Relaxed structures: Sc2O

In Sc2O, every O atom was replaced by C or N. Each began in the structure of Sc2O, and the atoms and the lattice relaxed within its symmetry.

Sc2C (I41/amd), relaxed in r2SCAN:
{"group": "I4_1/amd", "origin": 2, "cell": {"a": 4.641, "c": 9.697}, "sites": [["C", "4a", 0, 0.25, 0.875], ["Sc", "8e", 0, 0.25, 0.1085]]}

Sc2C (I41/amd), relaxed in PBEsol:
{"group": "I4_1/amd", "origin": 2, "cell": {"a": 4.594, "c": 9.566}, "sites": [["C", "4a", 0, 0.25, 0.875], ["Sc", "8e", 0, 0.25, 0.1104]]}

Sc2C (I41/amd), relaxed in r2SCAN+D3(BJ)-ATM:
{"group": "I4_1/amd", "origin": 2, "cell": {"a": 4.626, "c": 9.647}, "sites": [["C", "4a", 0, 0.25, 0.875], ["Sc", "8e", 0, 0.25, 0.1092]]}

Sc2N (I41/amd), relaxed in r2SCAN+D3(BJ)-ATM:
{"group": "I4_1/amd", "origin": 2, "cell": {"a": 4.443, "c": 9.609}, "sites": [["N", "4a", 0, 0.25, 0.875], ["Sc", "8e", 0, 0.25, 0.1068]]}

Sc2C (I41/amd), held on the lattice of Sc2O, relaxed in r2SCAN:
{"group": "I4_1/amd", "origin": 2, "cell": {"a": 4.37, "c": 9.744}, "sites": [["C", "4a", 0, 0.25, 0.875], ["Sc", "8e", 0, 0.25, 0.1096]]}

Sc2C (I41/amd), held on the lattice of Sc2O, relaxed in PBEsol:
{"group": "I4_1/amd", "origin": 2, "cell": {"a": 4.349, "c": 9.589}, "sites": [["C", "4b", 0, 0.25, 0.375], ["Sc", "8e", 0, 0.25, 0.1384]]}

Sc2C (I41/amd), held on the lattice of Sc2O, relaxed in r2SCAN+D3(BJ)-ATM:
{"group": "I4_1/amd", "origin": 2, "cell": {"a": 4.357, "c": 9.7}, "sites": [["C", "4a", 0, 0.25, 0.875], ["Sc", "8e", 0, 0.25, 0.1101]]}
